Relaxed surfaces of TeTl2Cl6 (Fm-3m)

Miller indices refer to the conventional cell with roughly a = 9.9 Å. A slab's termination, or an adsorbate's site, needn't be the most stable one. Unless it was free, the lattice is the bulk crystal's, which may come from another functional.

A (111) slab (18 Cl, 3 Te and 6 Tl atoms), relaxed in r2SCAN+rVV10 with the first 9 atoms held:
27
Lattice="7.0729 0 0 -3.5364 6.1253 0 0 0 28.8804" pbc="T T F"
Tl 0 0 12.996
Cl 3.536 0.03 12.975
Cl 1.795 3.047 12.975
Cl 5.278 3.047 12.975
Te 0 4.084 14.44
Cl 0 2.011 15.905
Tl 3.536 2.042 15.884
Cl -1.795 5.12 15.905
Cl 1.795 5.12 15.905
Cl 0 2.093 7.195
Cl -1.724 5.079 7.195
Cl 1.724 5.079 7.195
Tl 3.536 2.042 7.687
Te 0 0 8.565
Cl 1.783 1.03 10.125
Cl 5.29 1.03 10.125
Tl 0 4.084 10.13
Cl 3.536 4.066 10.125
Cl 1.753 1.012 18.755
Cl 5.32 1.012 18.755
Tl 0 4.084 18.75
Cl 3.536 4.101 18.755
Te 3.536 2.042 20.316
Tl 0 0 21.193
Cl -1.724 3.088 21.686
Cl 1.724 3.088 21.686
Cl 0 6.074 21.686

A (331) slab (30 Cl, 5 Te and 10 Tl atoms), relaxed in r2SCAN+rVV10 with the first 17 atoms held:
45
Lattice="7.0729 0 0 3.5364 15.415 0 0 0 27.0723" pbc="T T F"
Cl 3.536 3.209 11.824
Tl 7.073 3.245 11.815
Cl 5.278 10.947 11.789
Cl 8.867 10.947 11.789
Cl 1.742 6.091 12.988
Cl 5.331 6.091 12.988
Tl 3.536 13.792 12.962
Cl 7.073 13.829 12.954
Te 7.073 11.358 13.536
Cl 1.795 1.211 14.084
Cl 5.278 1.211 14.084
Tl 3.536 8.924 14.11
Cl 7.073 8.888 14.118
Cl 7.073 4.093 15.249
Tl 3.536 4.057 15.257
Cl 5.278 11.77 15.283
Cl 8.867 11.77 15.283
Cl 5.385 14.989 7.214
Cl 8.761 14.989 7.214
Cl 7.073 2.452 8.394
Tl 3.536 2.231 8.781
Te 3.536 15.361 8.816
Cl 1.722 5.267 9.496
Cl 5.351 5.267 9.496
Cl 3.536 12.92 9.522
Tl 7.073 13.338 9.717
Cl 1.785 0.381 10.708
Cl 5.288 0.381 10.708
Cl 3.536 8.168 10.672
Tl 7.073 7.879 11.047
Te 3.536 5.707 11.161
Te 7.073 1.595 15.911
Tl 7.073 14.837 16.025
Cl 1.752 6.921 16.364
Cl 5.321 6.921 16.364
Cl 3.536 14.548 16.401
Tl 7.073 9.379 17.356
Cl 3.536 9.797 17.55
Cl 1.814 2.035 17.576
Cl 5.259 2.035 17.576
Tl 7.073 5.071 18.291
Te 3.536 7.356 18.257
Cl 3.536 4.85 18.679
Cl 5.385 7.727 19.858
Cl 8.761 7.727 19.858

A (110) slab (18 Cl, 3 Te and 6 Tl atoms), relaxed in r2SCAN+rVV10 with the first 13 atoms held:
27
Lattice="7.0729 0 0 0 10.0026 0 0 0 25.0619" pbc="T T F"
Cl 1.742 5.001 10.736
Cl 5.331 5.001 10.736
Cl 1.795 0 10.789
Cl 5.278 0 10.789
Tl 0 2.501 12.531
Cl 3.536 2.463 12.531
Te 3.536 5.001 12.531
Tl 0 7.502 12.531
Cl 3.536 7.539 12.531
Cl 1.795 0 14.273
Cl 5.278 0 14.273
Cl 1.742 5.001 14.325
Cl 5.331 5.001 14.325
Cl 1.844 0 7.206
Cl 5.229 0 7.206
Te 0 0 8.851
Cl 0 2.536 8.992
Cl 0 7.466 8.992
Tl 3.536 2.205 9.293
Tl 3.536 7.798 9.293
Tl 3.536 2.205 15.769
Tl 3.536 7.798 15.769
Cl 0 2.536 16.07
Cl 0 7.466 16.07
Te 0 0 16.211
Cl 1.844 0 17.856
Cl 5.229 0 17.856

A (210) slab (30 Cl, 5 Te and 10 Tl atoms), relaxed in r2SCAN+rVV10 with the first 23 atoms held:
45
Lattice="10.0026 0 0 -5.0013 11.1832 0 0 0 27.8863" pbc="T T F"
Cl 2.463 4.473 11.707
Te 5.001 4.473 11.707
Cl 7.539 4.473 11.707
Cl 5.001 10.048 11.74
Cl 0 10.082 11.673
Tl 2.501 1.118 12.825
Tl 7.502 1.118 12.825
Cl 0 6.677 12.808
Cl 5.001 6.743 12.841
Cl 0 3.372 13.91
Cl -2.538 8.947 13.943
Te 0 8.947 13.943
Cl 2.538 8.947 13.943
Cl 5.001 3.338 13.976
Cl 5.001 11.15 15.045
Cl 5.001 0.033 15.078
Tl -2.501 5.592 15.061
Tl 2.501 5.592 15.061
Cl 5.001 7.845 16.147
Te 0 2.237 16.18
Cl 2.538 2.237 16.18
Cl 7.465 2.237 16.18
Cl 0 7.812 16.213
Cl -0.051 1.172 7.171
Cl 5.053 8.856 8.363
Tl 7.487 2.959 8.847
Te 0.045 0 9.308
Cl 5.11 5.64 9.448
Cl 2.427 11.107 9.445
Cl -2.476 11.153 9.48
Cl -0.089 2.242 10.604
Cl 5.063 2.163 10.643
Tl 2.814 8.009 10.792
Tl -2.8 8.05 10.801
Tl 2.8 9.843 17.085
Tl -2.814 9.884 17.094
Cl -0.062 4.547 17.243
Cl 5.09 4.468 17.282
Cl -0.108 1.07 18.439
Cl 2.476 6.74 18.406
Cl -2.427 6.787 18.441
Te 4.957 6.71 18.578
Tl 7.517 3.751 19.04
Cl 4.95 9.037 19.523
Cl 5.052 5.538 20.715

A (311) slab (24 Cl, 4 Te and 8 Tl atoms), relaxed in r2SCAN+rVV10 with the first 18 atoms held:
36
Lattice="7.0729 0 0 -3.5364 11.729 0 0 0 28.0387" pbc="T T F"
Cl 1.795 4.774 11.746
Cl 5.278 4.774 11.746
Cl 3.536 10.647 11.791
Tl 0 10.663 11.757
Te 0 6.398 12.511
Cl 3.536 2.148 13.232
Tl 0 2.133 13.265
Cl -1.795 8.021 13.277
Cl 1.795 8.021 13.277
Cl 0 5.316 14.807
Tl 3.536 5.331 14.773
Cl -1.795 11.172 14.762
Cl 1.795 11.172 14.762
Te 3.536 1.066 15.527
Cl 3.536 8.546 16.248
Cl 1.742 2.689 16.292
Cl 5.331 2.689 16.292
Tl 0 8.53 16.281
Cl 0 1.172 7.214
Cl -1.765 10.057 8.778
Cl 1.765 10.057 8.778
Tl 0 3.825 9.203
Te 3.536 11.703 9.37
Cl 0 7.451 10.195
Cl 1.779 1.637 10.322
Cl 5.294 1.637 10.322
Tl 3.536 7.87 10.524
Tl 3.536 11.323 17.515
Cl 1.758 5.827 17.717
Cl 5.315 5.827 17.717
Cl 3.536 0.013 17.844
Te 3.536 7.49 18.668
Tl 3.536 3.639 18.836
Cl -1.765 9.136 19.261
Cl 1.765 9.136 19.261
Cl 3.536 6.292 20.825

A (100) slab (18 Cl, 3 Te and 6 Tl atoms), relaxed in r2SCAN+rVV10 with the first 13 atoms held:
27
Lattice="7.0729 0 0 0 7.0729 0 0 0 29.4782" pbc="T T F"
Cl 0 0 12.201
Tl 3.536 0 12.238
Tl 0 3.536 12.238
Cl 3.536 3.536 12.276
Te 0 0 14.739
Cl 1.795 1.795 14.739
Cl 5.278 1.795 14.739
Cl 1.795 5.278 14.739
Cl 5.278 5.278 14.739
Tl 3.536 0 17.24
Tl 0 3.536 17.24
Cl 3.536 3.536 17.203
Cl 0 0 17.277
Cl 3.536 3.536 7.182
Tl 3.536 0 7.846
Te 3.536 3.536 9.702
Cl 1.757 1.715 9.762
Cl 5.316 1.715 9.762
Cl 1.757 5.358 9.762
Cl 5.316 5.358 9.762
Cl 1.757 1.715 19.716
Cl 5.316 1.715 19.716
Cl 1.757 5.358 19.716
Cl 5.316 5.358 19.716
Te 3.536 3.536 19.777
Tl 3.536 0 21.632
Cl 3.536 3.536 22.296

A (111) slab (24 Cl, 4 Te and 8 Tl atoms), relaxed in r2SCAN+rVV10 with the first 10 atoms held:
36
Lattice="7.0729 0 0 -3.5364 6.1253 0 0 0 34.6553" pbc="T T F"
Te 0 4.084 14.44
Cl 0 2.011 15.905
Tl 3.536 2.042 15.884
Cl -1.795 5.12 15.905
Cl 1.795 5.12 15.905
Cl 1.742 1.006 18.75
Cl 5.331 1.006 18.75
Cl 3.536 4.114 18.75
Tl 0 4.084 18.771
Te 3.536 2.042 20.215
Cl 0 2.093 7.195
Cl -1.724 5.079 7.195
Cl 1.724 5.079 7.195
Tl 3.536 2.042 7.687
Te 0 0 8.565
Cl 1.783 1.03 10.125
Cl 5.29 1.03 10.125
Tl 0 4.084 10.13
Cl 3.536 4.066 10.125
Tl 0 0 12.996
Cl 3.536 0.03 12.975
Cl 1.795 3.047 12.975
Cl 5.278 3.047 12.975
Tl 0 0 21.659
Cl -1.742 3.078 21.68
Cl 1.742 3.078 21.68
Cl 0 6.095 21.68
Tl 3.536 2.042 24.525
Cl 0 2.059 24.53
Cl -1.753 5.096 24.53
Cl 1.753 5.096 24.53
Te 0 0 26.091
Tl 0 4.084 26.968
Cl 1.813 1.047 27.46
Cl 5.26 1.047 27.46
Cl 3.536 4.032 27.46
